Trigonal RuPt2Al4 from first principles

The starting structure is a guess, made by putting other elements into another crystal's structure, and relaxing or resizing it with learned potentials.

r2SCAN: meta-GGA DFT (our DFT code), gave the structure
PBEsol: plane-wave DFT (our DFT code), relaxed for itself
PET-MAD-S 1.6: machine-learned potential, relaxed for itself

Computing times, on virtual CPUs of a shared AMD EPYC server
Method | k-points | One run
r2SCAN (our DFT code) | 10×10×10 | 67 s on 1 CPU
r2SCAN (VASP) | 10×10×10 | not given
PBEsol (our DFT code) | 10×10×10 | 36 s on 1 CPU
MS-PBEl (VASP) | 10×10×10 | not given
r2SCAN+rVV10 (VASP) | 10×10×10 | not given
HSE06 (our DFT code) | 10×10×10 | 57 s on 12 CPUs
HSE12s+SOC (our DFT code) | 10×10×10 | 5.2 min on 16 CPUs
PET-MAD-S 1.6 | n/a | under 1 s on 1 CPU
PBEsol+DMFT (w2dynamics) | 10×10×10 | not given
One run is the wall time to compute the 7-atom cell from scratch, at fixed geometry with those k-points, plus any analysis of its bands, orbitals and charges, which differs between methods. DMFT's k-points and times are for primitive cells, which can have fewer atoms, and one run covers its bands and all the iterations of its loop.

The density of states is a broadened average over interpolated bands, and can be 20% or more from the value at the Fermi level itself.

data_RuPt2Al4
_symmetry_space_group_name_H-M 'R-3m'
_symmetry_Int_Tables_number 166
_cell_length_a 4.213
_cell_length_b 4.213
_cell_length_c 20.596
_cell_angle_alpha 90
_cell_angle_beta 90
_cell_angle_gamma 120
loop_
_atom_site_label
_atom_site_fract_x
_atom_site_fract_y
_atom_site_fract_z
Al1 0 0 0.128
Al2 0 0 0.3779
Ru1 0 0 0
Pt1 0 0 0.2502

At 0 K, PBEsol finds no imaginary vibration at the zone centre.

Property | Method and value
Formation energy (eV/atom) | r2SCAN gives −1.029, PBEsol gives −0.936, PET-MAD-S 1.6 gives −1.011
Volume per atom (Å³) | r2SCAN gives 15.08, PBEsol gives 15.00, PET-MAD-S 1.6 gives 15.11
Bulk modulus (GPa) | PBEsol gives 177, PET-MAD-S 1.6 gives 155
Density of states at E_F (states/eV per atom) | r2SCAN gives 0.25, PBEsol gives 0.27
Shear modulus (GPa) | PBEsol gives 90, PET-MAD-S 1.6 gives 80
Debye temperature from elasticity (K) | PBEsol gives 414, PET-MAD-S 1.6 gives 392
Highest phonon at Γ (cm⁻¹) | PBEsol gives 360, PET-MAD-S 1.6 gives 337

It has no band gap in r2SCAN. It has none in HSE06 or HSE12s+SOC either. Dynamical mean-field theory (PBEsol+DMFT in w2dynamics; U = 4.7 eV and J = 0.62 eV on Ru d) describes the paramagnet at 600 K. Such results depend on U and J. The paramagnet is a Fermi liquid. It has a mass enhancement of 1.1 and no large unscreened d moment.